Relaxed point defects in SbCsLa2S2 (P-3m1)

Each is one defect in a periodic cell, named by the atoms that it adds and removes. Nearby atoms may have rearranged, and its site needn't be the most stable one. Unless it was free, the lattice is the bulk crystal's, which may come from another functional.

One S vacancy (Cs9La18S17Sb9, charge +2), loosely relaxed in r2SCAN+rVV10:
53
Lattice="-13.289 0 0 -6.6445 -11.5086 0 -6.6445 3.8362 11.787" pbc="T T T"
Sb -13.288 -7.601 0.029
Sb -15.448 -3.871 0.03
Sb -11.138 -3.874 0.03
La -15.521 -8.955 1.994
La -11.052 -8.955 1.992
La -6.643 -8.946 1.951
La -17.733 -5.121 1.995
La -8.847 -5.117 1.991
La -15.499 -1.254 1.995
La -11.073 -1.266 1.992
La -6.64 -1.273 1.981
La -13.283 -5.11 2.098
S -17.723 -10.227 3.406
S -13.288 -10.211 3.378
S -8.852 -10.22 3.411
S -15.524 -6.398 3.418
S -11.044 -6.4 3.422
S -6.647 -6.392 3.406
S -8.863 -2.556 3.382
S -4.418 -2.558 3.38
S -13.287 -2.527 3.425
Cs -17.667 -7.639 5.829
Cs -8.905 -7.642 5.834
Cs -13.288 -0.057 5.832
Cs -13.288 -7.694 5.901
Cs -15.527 -3.824 5.902
Cs -11.049 -3.823 5.902
Cs -6.644 -3.801 5.87
Cs -8.831 -0.012 5.87
Cs -4.457 -0.013 5.87
S -22.102 -5.142 8.376
S -17.76 -5.139 8.371
S -13.29 -5.117 8.357
S -19.934 -1.279 8.381
S -15.503 -1.234 8.367
S -11.071 -1.231 8.375
S -17.684 2.535 8.371
S -8.898 2.535 8.372
La -15.501 -6.392 9.783
La -11.079 -6.392 9.782
La -17.71 -2.561 9.758
La -13.291 -2.563 9.781
La -8.869 -2.567 9.756
La -6.646 1.286 9.764
La -19.93 -6.189 9.937
La -15.704 1.164 9.942
La -10.893 1.175 9.932
Sb -22.121 -7.685 11.727
Sb -17.738 -7.683 11.734
Sb -13.289 0.036 11.724
Sb -15.512 -3.826 11.767
Sb -11.064 -3.828 11.768
Sb -6.642 3.826 11.769

One La vacancy (Cs9La17S18Sb9, charge -3), relaxed in r2SCAN+rVV10:
53
Lattice="-13.289 0 0 -6.6445 -11.5086 0 -6.6445 3.8362 11.787" pbc="T T T"
Sb -6.644 -11.465 0.007
Sb -13.289 -7.694 0.007
Sb -8.828 -7.686 0.007
Sb -4.461 -7.684 0
Sb -11.055 -3.822 0.005
Sb -2.24 -3.82 0.006
La -15.581 -8.972 1.994
La -10.999 -8.968 1.994
La -8.806 -5.165 1.99
La -4.489 -5.168 1.992
La -13.292 -5.109 1.955
La -6.645 -1.275 1.991
La -11.094 -1.197 1.989
La -2.192 -1.195 1.991
S -13.288 -10.221 3.377
S -15.493 -6.382 3.424
S -11.089 -6.38 3.424
S -13.288 -2.565 3.426
S -8.86 -2.552 3.377
S -4.425 -2.553 3.374
S -6.647 -6.018 3.597
S -10.752 1.097 3.598
S -2.54 1.099 3.599
Cs -22.062 -7.718 5.76
Cs -17.806 -7.718 5.764
Cs -13.291 0.104 5.761
Cs -13.289 -7.707 5.87
Cs -15.535 -3.816 5.869
Cs -11.045 -3.817 5.87
Cs -6.641 -3.675 5.93
Cs -8.724 -0.074 5.929
Cs -4.567 -0.079 5.929
S -22.148 -5.127 8.334
S -17.722 -5.13 8.334
S -13.29 -5.115 8.323
S -15.501 -1.272 8.335
S -11.08 -1.272 8.337
S -17.711 2.559 8.335
S -13.292 2.556 8.346
S -8.874 2.561 8.335
S -19.933 -1.269 8.49
La -19.936 -6.385 9.769
La -15.48 -6.38 9.83
La -11.105 -6.381 9.835
La -17.682 -2.585 9.841
La -13.296 -2.59 9.839
La -8.901 -2.583 9.842
La -15.517 1.271 9.771
La -11.069 1.271 9.771
La -6.65 1.326 9.847
Sb -22.134 -7.676 11.75
Sb -17.732 -7.675 11.754
Sb -13.289 0.017 11.753

One interstitial S atom (Cs9La18S19Sb9, charge -2), relaxed in r2SCAN+rVV10:
55
Lattice="-13.289 0 0 -6.6445 -11.5086 0 -6.6445 3.8362 11.787" pbc="T T T"
La -15.463 -8.926 1.924
La -11.115 -8.927 1.923
La -13.289 -5.161 1.922
La -19.934 -9.029 2.049
La -17.713 -5.113 1.971
La -8.867 -5.116 1.97
La -6.644 -1.267 1.971
La -15.429 -1.231 2.068
La -11.151 -1.23 2.06
S -13.29 0.018 3.152
S -13.288 -10.249 3.377
S -15.524 -6.377 3.378
S -11.054 -6.378 3.377
S -6.643 -6.37 3.407
S -8.84 -2.565 3.41
S -4.45 -2.564 3.412
S -17.327 -10.02 3.548
S -13.294 -2.984 3.536
S -9.256 -10.024 3.552
Cs -13.289 -7.677 5.817
Cs -17.72 -7.628 5.865
Cs -8.857 -7.626 5.865
Cs -15.541 -3.858 5.867
Cs -11.041 -3.859 5.866
Cs -6.645 -3.838 5.875
Cs -8.808 -0.023 5.869
Cs -4.484 -0.03 5.871
Cs -13.288 0.012 6.197
S -13.291 -5.096 8.319
S -17.702 2.542 8.318
S -8.88 2.542 8.32
S -22.129 -5.11 8.354
S -17.733 -5.108 8.352
S -19.933 -1.304 8.357
S -15.525 -1.291 8.377
S -11.054 -1.293 8.378
S -13.291 2.577 8.385
La -19.929 -6.405 9.791
La -15.5 -6.404 9.767
La -11.081 -6.402 9.766
La -17.709 -2.558 9.789
La -13.293 -2.576 9.795
La -8.871 -2.558 9.788
La -15.523 1.284 9.799
La -11.062 1.282 9.799
La -6.648 1.279 9.768
Sb -13.286 -7.673 11.608
Sb -19.934 -3.834 11.686
Sb -15.482 -3.846 11.764
Sb -11.095 -3.842 11.765
Sb -17.716 0.019 11.766
Sb -13.291 0.002 11.762
Sb -8.865 0.021 11.767
Sb -15.52 3.825 11.765
Sb -11.053 3.821 11.766

One interstitial Sb atom (Cs9La18S18Sb10, charge +1), relaxed in r2SCAN+rVV10:
55
Lattice="-13.289 0 0 -6.6445 -11.5086 0 -6.6445 3.8362 11.787" pbc="T T T"
Sb -13.328 -7.699 0.04
Sb -8.817 -7.703 0.035
Sb -4.403 -7.428 0.011
Sb -15.526 -3.851 0.03
Sb -11.078 -3.773 0.036
Sb -6.639 -3.845 0.036
Sb -8.599 -0.087 0.012
Sb -0.255 -0.115 0.001
Sb -4.445 -0.029 0.024
Sb -17.7 -10.226 0.125
La -11.068 -8.95 1.997
La -13.278 -5.11 1.999
La -8.875 -5.118 2.002
La -19.94 -8.957 2.126
La -17.72 -5.063 2.103
La -15.55 -1.309 2.079
La -11.077 -1.265 2.12
La -6.595 -1.31 2.096
La -15.482 -8.945 2.156
S -8.872 -10.239 3.441
S -11.079 -6.401 3.431
S -6.657 -6.38 3.441
S -13.296 -2.562 3.433
S -8.856 -2.566 3.435
S -13.265 -10.242 3.456
S -15.497 -6.367 3.452
S -4.426 -2.551 3.515
S -17.717 -10.222 3.698
Cs -22.081 -7.72 5.832
Cs -13.36 -7.716 5.839
Cs -11.077 -3.756 5.825
Cs -19.897 -3.805 5.905
Cs -15.539 -3.795 5.906
Cs -17.711 -0.044 5.914
Cs -17.724 -7.614 5.958
Cs -13.326 -0.027 5.953
Cs -8.825 -0.031 5.959
S -22.04 -5.053 8.224
S -13.413 -5.046 8.234
S -17.719 2.431 8.255
S -17.717 -5.058 8.392
S -19.894 -1.295 8.403
S -15.53 -1.287 8.413
S -11.077 -1.301 8.397
S -8.867 2.548 8.384
S -13.295 2.552 8.391
La -11.086 -6.387 8.991
La -19.874 -6.382 9.772
La -15.569 -6.396 9.788
La -13.333 -2.534 9.779
La -8.814 -2.527 9.774
La -15.494 1.24 9.79
La -6.675 1.237 9.796
La -11.079 1.267 9.808
La -17.719 -2.553 9.88

One interstitial Sb atom (Cs9La18S18Sb10, charge +3), loosely relaxed in r2SCAN+rVV10:
55
Lattice="-13.289 0 0 -6.6445 -11.5086 0 -6.6445 3.8362 11.787" pbc="T T T"
Sb -13.308 -7.685 0.031
Sb -8.88 -0.022 0.035
Sb -6.83 -9.663 0.062
Sb -17.897 -7.877 0.116
Sb -8.878 -7.654 0.05
La -4.406 -5.036 1.944
La -6.561 -1.272 1.919
La -15.444 -8.992 2.042
La -11.088 -8.98 2.026
La -13.323 -5.106 1.997
La -8.877 -5.009 1.997
La -15.403 -1.285 1.959
La -10.905 -1.237 2.35
La -19.906 -8.728 2.886
S -15.551 -6.394 3.342
S -11.054 -6.374 3.325
S -4.334 -2.549 3.302
S -13.27 -10.29 3.411
S -8.878 -10.272 3.507
S -6.682 -6.061 3.509
S -13.25 -2.558 3.473
S -8.708 -2.579 3.458
S -17.633 -10.192 3.648
Cs -13.29 -7.662 5.761
Cs -15.523 -3.821 5.837
Cs -17.689 -0.154 5.826
Cs -8.931 -7.599 5.93
Cs -11.026 -3.897 5.903
Cs -19.882 -3.818 5.908
Cs -8.828 -0.099 5.906
Cs -17.705 -7.528 5.951
Cs -13.336 -0.103 6.017
S -13.297 -5.161 8.233
S -17.73 2.439 8.186
S -8.933 2.535 8.232
S -19.989 -1.557 8.325
S -22.179 -5.207 8.421
S -17.761 -5.065 8.389
S -11.082 -1.351 8.4
S -15.564 -1.329 8.431
S -13.3 2.568 8.357
La -6.768 1.058 9.283
La -15.588 -6.423 9.522
La -11.092 -6.571 9.643
La -13.326 -2.599 9.727
La -15.498 1.278 9.742
La -19.962 -6.439 9.844
La -8.917 -2.669 9.796
La -17.774 -2.587 9.793
La -11.109 1.235 9.77
Sb -17.565 -7.657 11.735
Sb -8.863 -0.073 11.683
Sb -13.324 -0.037 11.732
Sb -17.878 0.239 11.744
Sb -19.446 2.83 11.696

One interstitial Sb atom (Cs9La18S18Sb10, charge -1), relaxed in r2SCAN+rVV10:
55
Lattice="-13.289 0 0 -6.6445 -11.5086 0 -6.6445 3.8362 11.787" pbc="T T T"
Sb -13.286 -7.687 0.039
Sb -8.844 -0.018 0.022
Sb -4.448 -0.019 0.019
Sb -17.74 -7.693 0.065
Sb -8.84 -7.692 0.065
Sb -15.488 -3.879 0.078
Sb -11.097 -3.879 0.077
Sb -13.29 -0.026 0.071
La -15.501 -8.984 1.996
La -11.077 -8.988 1.996
La -17.741 -5.142 2.027
La -13.286 -5.146 2.012
La -8.839 -5.137 2.028
La -15.52 -1.306 2.007
La -11.061 -1.312 2.008
La -6.64 -1.29 2.018
La -19.932 -8.969 2.066
S -17.696 -10.3 3.419
S -8.88 -10.296 3.422
S -15.471 -6.388 3.378
S -11.105 -6.392 3.38
S -6.648 -6.397 3.369
S -13.293 -2.628 3.389
S -13.292 -10.238 3.47
S -8.85 -2.572 3.457
S -4.436 -2.577 3.456
Cs -17.22 -7.862 5.805
Cs -9.345 -7.848 5.809
Cs -13.285 -0.335 5.789
Cs -13.289 -7.672 5.938
Cs -15.519 -3.871 5.929
Cs -11.059 -3.873 5.929
Cs -19.929 -3.919 5.959
Cs -8.87 -0.05 5.953
Cs -17.703 -0.047 5.955
S -19.92 -6.956 7.03
Sb -13.299 2.364 8.063
S -13.292 -5.131 8.398
S -19.937 -1.305 8.418
S -15.506 -1.324 8.422
S -11.068 -1.322 8.423
S -22.332 -5.023 8.487
S -17.532 -5.014 8.485
S -17.815 2.52 8.46
S -8.765 2.516 8.463
La -19.939 -6.328 9.736
La -13.289 -2.571 9.835
La -24.381 -6.406 9.865
La -15.492 -6.407 9.865
La -22.16 -2.581 9.86
La -17.711 -2.577 9.86
La -19.931 1.23 9.883
La -15.646 1.212 9.895
La -10.939 1.217 9.889
Sb -13.291 0.016 11.782

One interstitial Sb atom (Cs9La18S18Sb10, charge +2, atomic moments summing to 0.5 μB), relaxed in r2SCAN+rVV10:
55
Lattice="-13.289 0 0 -6.6445 -11.5086 0 -6.6445 3.8362 11.787" pbc="T T T"
Sb -13.341 -7.705 0.037
Sb -8.81 -7.704 0.034
Sb -15.522 -3.84 0.026
Sb -11.076 -3.776 0.036
Sb -6.638 -3.838 0.031
Sb -4.437 -0.022 0.027
Sb -17.693 -10.207 0.148
La -11.071 -8.943 1.994
La -13.28 -5.113 1.996
La -8.87 -5.117 2.001
La -17.716 -5.058 2.113
La -15.542 -1.3 2.082
La -6.597 -1.302 2.104
La -19.952 -8.941 2.157
La -15.476 -8.933 2.169
La -11.072 -1.292 2.155
S -13.269 -10.242 3.445
S -8.872 -10.242 3.434
S -15.503 -6.366 3.448
S -11.077 -6.396 3.425
S -6.646 -6.373 3.443
S -13.305 -2.56 3.432
S -8.842 -2.564 3.439
S -4.422 -2.548 3.496
S -17.716 -10.225 3.682
Cs -22.076 -7.721 5.829
Cs -13.367 -7.718 5.833
Cs -11.077 -3.75 5.824
Cs -19.896 -3.81 5.907
Cs -15.541 -3.806 5.904
Cs -17.715 -0.038 5.904
Cs -17.72 -7.626 5.965
Cs -13.322 -0.022 5.957
Cs -8.83 -0.021 5.964
S -22.044 -5.061 8.249
S -13.409 -5.056 8.253
S -17.723 2.431 8.265
S -17.719 -5.066 8.401
S -19.89 -1.301 8.401
S -15.547 -1.299 8.4
S -11.078 -1.301 8.412
S -13.301 2.555 8.411
S -8.856 2.554 8.411
La -11.084 -6.392 8.976
La -19.873 -6.377 9.768
La -15.572 -6.382 9.776
La -13.352 -2.528 9.756
La -8.805 -2.525 9.76
La -15.504 1.214 9.765
La -6.661 1.215 9.777
La -11.079 1.269 9.812
La -17.723 -2.56 9.886
Sb -11.075 -3.607 11.777
Sb -15.31 3.732 11.782
Sb -6.815 3.744 11.777

One interstitial Cs atom (Cs10La18S18Sb9, charge +1), loosely relaxed in r2SCAN+rVV10:
55
Lattice="-13.289 0 0 -6.6445 -11.5086 0 -6.6445 3.8362 11.787" pbc="T T T"
La -15.501 -8.947 1.839
La -8.858 -5.115 1.91
La -11.055 -8.955 1.963
La -6.658 -8.952 1.965
La -13.279 -5.095 1.965
La -4.431 -5.1 1.961
La -15.503 -1.276 1.983
La -11.085 -1.293 1.966
La -6.628 -1.29 1.967
S -11.026 -6.367 3.337
S -6.687 -6.364 3.336
S -8.856 -2.609 3.337
S -17.754 -10.25 3.375
S -13.252 -10.247 3.376
S -8.857 -10.225 3.409
S -15.501 -6.35 3.372
S -13.287 -2.556 3.41
S -4.428 -2.56 3.408
Cs -15.504 -8.953 5.295
Cs -8.859 -7.717 5.858
Cs -15.503 -3.829 5.883
Cs -11.11 -3.815 5.858
Cs -6.605 -3.814 5.858
Cs -17.711 -0.005 5.882
Cs -13.296 -0.005 5.882
Cs -18.335 -7.31 6.018
Cs -12.674 -7.309 6.016
Cs -8.86 -0.719 6.017
S -22.146 -5.118 8.319
S -15.504 -1.285 8.346
S -17.72 -5.086 8.396
S -13.287 -5.089 8.396
S -19.914 -1.304 8.397
S -11.096 -1.301 8.396
S -17.69 2.55 8.395
S -13.318 2.545 8.395
S -8.855 2.547 8.452
La -24.352 -6.388 9.816
La -19.942 -6.39 9.815
La -15.505 -6.385 9.805
La -22.152 -2.575 9.818
La -17.696 -2.544 9.795
La -13.312 -2.547 9.794
La -15.507 1.245 9.79
La -19.918 1.268 9.806
La -11.087 1.27 9.804
Sb -13.288 -7.674 11.776
Sb -19.916 -3.825 11.769
Sb -15.503 -3.85 11.766
Sb -11.091 -3.827 11.769
Sb -17.725 0.004 11.767
Sb -13.28 0.006 11.765
Sb -8.857 0.002 11.775
Sb -15.502 3.816 11.768
Sb -11.073 3.833 11.774

One interstitial La atom (Cs9La19S18Sb9, charge +3), relaxed in r2SCAN+rVV10:
55
Lattice="-13.289 0 0 -6.6445 -11.5086 0 -6.6445 3.8362 11.787" pbc="T T T"
La -15.496 -8.945 1.617
La -8.856 -5.113 1.939
La -11.041 -8.937 1.982
La -6.671 -8.94 1.986
La -13.262 -5.091 1.981
La -4.449 -5.093 1.986
La -15.502 -1.277 1.986
La -11.078 -1.303 1.984
La -6.639 -1.303 1.987
S -11.044 -6.374 3.336
S -6.67 -6.376 3.336
S -8.859 -2.587 3.337
S -8.859 -10.216 3.403
S -13.275 -2.562 3.402
S -4.444 -2.563 3.4
S -17.551 -10.132 3.621
S -13.456 -10.133 3.617
S -15.507 -6.594 3.619
La -15.503 -8.959 5.064
Cs -22.148 -7.706 5.873
Cs -19.904 -3.821 5.873
Cs -15.501 -3.812 5.899
Cs -11.102 -3.822 5.874
Cs -17.703 -0.009 5.902
Cs -13.304 -0.011 5.901
Cs -18.316 -7.323 6.048
Cs -12.69 -7.32 6.047
Cs -8.86 -0.704 6.051
S -8.857 2.547 7.905
S -22.147 -5.118 8.343
S -17.713 -5.091 8.417
S -13.294 -5.089 8.417
S -19.908 -1.296 8.419
S -15.502 -1.282 8.354
S -11.099 -1.297 8.419
S -17.697 2.539 8.415
S -13.309 2.54 8.417
La -19.937 -6.395 9.802
La -15.504 -6.379 9.766
La -11.072 -6.395 9.802
La -8.86 -2.567 9.802
La -17.683 -2.541 9.772
La -13.32 -2.539 9.778
La -15.502 1.243 9.772
La -11.089 1.265 9.767
La -6.631 1.268 9.764
Sb -15.501 -3.88 11.78
Sb -19.878 -3.806 11.769
Sb -11.126 -3.81 11.77
Sb -17.752 0.021 11.777
Sb -13.254 0.022 11.777
Sb -8.858 0.004 11.777
Sb -15.505 3.775 11.768
Sb -11.07 3.832 11.777
Sb -6.648 3.833 11.777

One interstitial La atom (Cs9La19S18Sb9, charge +2, atomic moments summing to 0.4 μB), relaxed in r2SCAN+rVV10:
55
Lattice="-13.289 0 0 -6.6445 -11.5086 0 -6.6445 3.8362 11.787" pbc="T T T"
La -15.515 -8.94 1.648
La -8.856 -5.112 1.935
La -19.94 -8.941 1.984
La -11.04 -8.936 1.976
La -13.269 -5.107 1.981
La -4.439 -5.104 1.988
La -15.499 -1.277 1.984
La -11.069 -1.291 1.985
La -6.64 -1.302 1.98
S -11.042 -6.371 3.348
S -6.676 -6.372 3.35
S -8.856 -10.215 3.405
S -13.287 -2.558 3.402
S -8.859 -2.589 3.352
S -4.448 -2.563 3.406
S -17.567 -10.154 3.613
S -13.428 -10.145 3.608
S -15.493 -6.561 3.616
La -15.492 -8.965 5.03
Cs -22.146 -7.711 5.875
Cs -19.902 -3.822 5.877
Cs -15.503 -3.818 5.9
Cs -11.117 -3.814 5.867
Cs -17.693 -0.01 5.903
Cs -13.299 -0.009 5.898
Cs -18.291 -7.331 6.048
Cs -12.705 -7.337 6.046
Cs -8.853 -0.677 6.053
S -8.875 2.558 7.929
S -22.149 -5.118 8.323
S -15.499 -1.282 8.347
S -17.714 -5.095 8.409
S -13.287 -5.092 8.41
S -19.908 -1.299 8.413
S -11.096 -1.304 8.406
S -17.697 2.542 8.415
S -13.305 2.54 8.404
La -24.352 -6.387 9.816
La -19.958 -6.386 9.821
La -15.512 -6.386 9.76
La -22.151 -2.58 9.816
La -17.692 -2.544 9.785
La -13.321 -2.543 9.779
La -15.507 1.248 9.783
La -11.087 1.274 9.757
La -6.64 1.268 9.764
Sb -17.721 -7.673 11.78
Sb -13.295 -7.675 11.773
Sb -15.496 -3.883 11.778
Sb -19.871 -3.806 11.769
Sb -11.137 -3.8 11.767
Sb -17.754 0.023 11.778
Sb -13.246 0.019 11.777
Sb -8.861 0.003 11.773
Sb -15.507 3.769 11.764

S in place of one Cs atom (Cs8La18S19Sb9, charge -1), loosely relaxed in r2SCAN+rVV10:
54
Lattice="-13.289 0 0 -6.6445 -11.5086 0 -6.6445 3.8362 11.787" pbc="T T T"
Sb -8.861 -7.66 0.029
Sb -4.442 -7.658 0.024
Sb -15.506 -3.816 0.034
Sb -11.08 -3.811 0.037
Sb -6.647 -3.827 0.05
Sb -13.294 -0.006 0.04
Sb -8.881 -0.015 0.056
Sb -4.417 -0.02 0.054
La -13.289 -5.266 1.89
La -11.084 -8.953 2.012
La -19.937 -8.941 2.048
La -15.501 -8.947 2.007
La -17.703 -5.102 2.033
La -8.876 -5.102 2.03
La -6.647 -1.269 2.046
La -15.448 -1.242 2.112
La -11.141 -1.233 2.117
S -17.654 -10.09 3.393
S -8.93 -10.102 3.386
S -15.501 -6.386 3.448
S -11.08 -6.394 3.442
S -6.647 -6.363 3.447
S -13.274 -2.958 3.391
S -13.295 -10.237 3.47
S -8.883 -2.542 3.467
S -4.412 -2.545 3.469
S -13.324 -1.048 4.17
Cs -22.093 -7.753 5.928
Cs -17.771 -7.734 5.928
Cs -13.295 -7.664 5.913
Cs -19.933 -3.823 5.929
Cs -17.562 0.023 5.919
Cs -9.03 0.026 5.92
Cs -15.445 -3.709 5.955
Cs -11.127 -3.727 5.961
S -22.157 -5.126 8.391
S -17.714 -5.121 8.385
S -13.295 -5.118 8.413
S -19.938 -1.266 8.371
S -17.724 2.564 8.406
S -13.293 2.566 8.436
S -8.863 2.566 8.408
S -15.531 -1.285 8.46
S -11.062 -1.288 8.46
La -24.363 -6.392 9.834
La -19.933 -6.438 9.815
La -15.518 -6.391 9.835
La -17.71 -2.549 9.809
La -13.298 -2.536 9.82
La -8.878 -2.543 9.809
La -15.498 1.269 9.813
La -11.092 1.272 9.814
La -6.65 1.272 9.818
Sb -19.94 -3.879 11.751

S in place of one Cs atom (Cs8La18S19Sb9, charge -3), relaxed in r2SCAN+rVV10:
54
Lattice="-13.289 0 0 -6.6445 -11.5086 0 -6.6445 3.8362 11.787" pbc="T T T"
Sb -15.539 -11.484 0.024
Sb -11.053 -11.491 0.011
Sb -15.487 -3.8 0.026
Sb -11.107 -3.801 0.039
Sb -13.305 -7.702 0.056
La -8.86 -5.103 1.95
La -4.433 -5.104 1.946
La -15.541 -8.941 1.983
La -11.042 -8.939 1.973
La -6.643 -8.926 1.953
La -13.296 -5.111 1.994
La -15.467 -1.265 2.022
La -11.115 -1.265 2.029
La -6.644 -1.26 1.956
S -13.298 -2.609 3.248
S -17.726 -10.177 3.349
S -8.856 -10.169 3.333
S -13.285 -10.235 3.41
S -15.541 -6.404 3.418
S -11.046 -6.399 3.414
S -6.645 -6.364 3.413
S -8.832 -2.543 3.384
S -4.46 -2.545 3.382
Cs -22.081 -7.773 5.898
Cs -17.802 -7.793 5.902
Cs -13.283 -7.706 5.865
Cs -15.564 -3.837 5.873
Cs -11.048 -3.777 5.879
Cs -6.649 -3.793 5.898
Cs -17.418 -0.029 5.87
Cs -9.037 0.004 5.865
S -13.345 -1.698 6.665
S -13.295 -5.266 8.33
S -19.931 -1.258 8.335
S -22.13 -5.127 8.366
S -17.76 -5.135 8.376
S -17.739 2.585 8.353
S -13.301 2.605 8.436
S -8.841 2.585 8.351
S -10.712 -1.133 8.516
S -15.885 -1.135 8.579
La -13.304 -2.379 9.224
La -19.947 -6.409 9.819
La -15.501 -6.357 9.788
La -11.089 -6.353 9.787
La -15.527 1.305 9.824
La -11.066 1.296 9.802
La -6.645 1.273 9.767
La -22.108 -2.554 9.85
La -17.782 -2.567 9.869
Sb -15.465 -3.796 11.727
Sb -11.121 -3.791 11.721
Sb -13.29 -0.012 11.738
Sb -13.291 -7.667 11.772

S in place of one La atom (Cs9La17S19Sb9, charge +1), loosely relaxed in r2SCAN+rVV10:
54
Lattice="-13.289 0 0 -6.6445 -11.5086 0 -6.6445 3.8362 11.787" pbc="T T T"
Sb -15.526 -11.507 0.002
Sb -11.057 -11.499 0.002
Sb -13.311 -7.681 0.008
Sb -6.655 -3.859 0.008
Sb -2.243 -3.855 0.01
Sb -11.074 -3.843 0.013
Sb -19.926 -11.448 0.081
Sb -8.788 -7.705 0.093
Sb -4.559 -7.744 0.105
S -6.688 -8.989 0.742
La -13.304 -5.12 2.004
La -6.645 -1.279 2.006
La -15.512 -9.013 2.105
La -11.088 -9.011 2.108
La -17.783 -5.093 2.113
La -8.807 -5.08 2.129
La -15.568 -1.255 2.112
La -11.013 -1.249 2.123
S -15.513 -6.396 3.421
S -11.082 -6.392 3.416
S -13.293 -2.552 3.414
S -13.301 -10.264 3.451
S -4.462 -2.554 3.451
S -8.835 -2.545 3.461
S -6.653 -6.088 3.559
S -10.797 1.116 3.557
S -2.519 1.108 3.552
Cs -22.059 -7.744 5.781
Cs -17.82 -7.731 5.795
Cs -13.305 0.124 5.778
Cs -13.296 -7.675 5.897
Cs -15.497 -3.845 5.897
Cs -11.097 -3.847 5.899
Cs -6.643 -3.741 5.957
Cs -8.777 -0.052 5.958
Cs -4.532 -0.065 5.951
S -22.167 -5.116 8.384
S -17.716 -5.115 8.388
S -13.298 -5.124 8.438
S -15.528 -1.298 8.388
S -11.082 -1.298 8.385
S -17.747 2.539 8.391
S -13.298 2.551 8.402
S -8.857 2.552 8.393
S -19.957 -1.3 8.502
La -11.041 -6.432 9.743
La -13.304 -2.514 9.743
La -19.941 -6.411 9.803
La -15.547 -6.422 9.756
La -17.728 -2.574 9.781
La -8.884 -2.574 9.784
La -15.501 1.275 9.804
La -11.096 1.275 9.804
La -6.662 1.264 9.788

S in place of one La atom (Cs9La17S19Sb9, charge -1), relaxed in r2SCAN+rVV10:
54
Lattice="-13.289 0 0 -6.6445 -11.5086 0 -6.6445 3.8362 11.787" pbc="T T T"
Sb -15.52 -11.495 0.002
Sb -11.061 -11.499 0.003
Sb -13.271 -7.669 0.026
Sb -6.642 -3.868 0.005
Sb -15.497 -3.803 0.021
Sb -11.063 -3.816 0.016
S -6.699 -8.988 0.133
Sb -8.992 -7.672 0.064
Sb -17.574 -7.624 0.051
Sb -13.321 -0.072 0.07
La -13.284 -5.106 1.999
La -6.646 -1.284 1.982
La -15.518 -8.988 2.082
La -11.081 -9.004 2.104
La -17.758 -5.121 2.078
La -8.808 -5.115 2.09
La -15.556 -1.239 2.105
La -11.033 -1.23 2.1
S -13.298 -10.278 3.448
S -13.287 -2.554 3.45
S -8.839 -2.551 3.431
S -4.464 -2.548 3.438
S -15.482 -6.377 3.46
S -11.085 -6.38 3.457
S -6.646 -6.063 3.583
S -10.777 1.111 3.595
S -2.513 1.116 3.601
Cs -22.059 -7.715 5.804
Cs -17.807 -7.716 5.799
Cs -13.287 0.114 5.806
Cs -13.285 -7.711 5.893
Cs -15.521 -3.813 5.893
Cs -11.053 -3.816 5.898
Cs -6.647 -3.726 5.948
Cs -8.772 -0.065 5.957
Cs -4.517 -0.063 5.958
S -13.29 -5.122 8.256
S -22.162 -5.122 8.39
S -17.711 -5.115 8.378
S -19.93 -1.278 8.445
S -15.471 -1.294 8.406
S -11.101 -1.292 8.405
S -17.711 2.58 8.395
S -13.287 2.563 8.398
S -8.859 2.563 8.384
La -19.934 -6.39 9.809
La -15.481 -6.373 9.795
La -11.106 -6.358 9.818
La -13.28 -2.627 9.837
La -17.715 -2.546 9.778
La -8.857 -2.548 9.786
La -15.494 1.278 9.806
La -11.079 1.276 9.81
La -6.635 1.283 9.78

S in place of one La atom (Cs9La17S19Sb9, charge -3), relaxed in r2SCAN+rVV10:
54
Lattice="-13.289 0 0 -6.6445 -11.5086 0 -6.6445 3.8362 11.787" pbc="T T T"
Sb -11.047 -3.77 0.014
Sb -2.244 -3.766 0.018
S -19.92 -10.709 2.021
La -15.548 -8.935 2.009
La -11.03 -8.937 2.008
La -13.288 -5.08 1.957
La -8.803 -5.128 1.987
La -4.486 -5.128 1.989
La -6.643 -1.242 1.979
La -15.436 -1.087 2.037
La -11.139 -1.09 2.031
S -13.285 -10.213 3.361
S -15.496 -6.338 3.418
S -11.076 -6.339 3.417
S -8.854 -2.525 3.37
S -4.433 -2.524 3.376
S -13.291 -2.627 3.458
S -6.645 -5.997 3.58
S -10.502 1.139 3.76
S -2.776 1.149 3.759
Cs -13.288 0.183 5.678
Cs -17.8 -7.679 5.751
Cs -13.287 -7.706 5.84
Cs -8.777 -7.675 5.753
Cs -15.538 -3.763 5.841
Cs -11.041 -3.763 5.843
Cs -6.645 -3.647 5.908
Cs -8.621 -0.131 5.985
Cs -4.662 -0.137 5.978
S -22.109 -5.061 8.303
S -17.765 -5.056 8.303
S -13.292 -5.086 8.282
S -15.504 -1.235 8.339
S -11.076 -1.234 8.34
S -17.747 2.594 8.349
S -13.292 2.596 8.342
S -8.835 2.596 8.352
S -19.935 -1.289 8.545
La -15.574 -6.296 9.71
La -11.017 -6.292 9.717
La -19.936 -6.356 9.781
La -13.295 -2.566 9.814
La -19.932 1.25 9.825
La -15.516 1.31 9.764
La -11.071 1.309 9.766
La -17.66 -2.545 9.878
La -8.922 -2.543 9.876
Sb -13.306 -7.663 11.553
Sb -22.159 -7.628 11.74
Sb -17.709 -7.63 11.741
Sb -13.289 0.047 11.738
Sb -15.441 -3.874 11.786
Sb -11.136 -3.868 11.784
Sb -19.934 -3.82 11.784
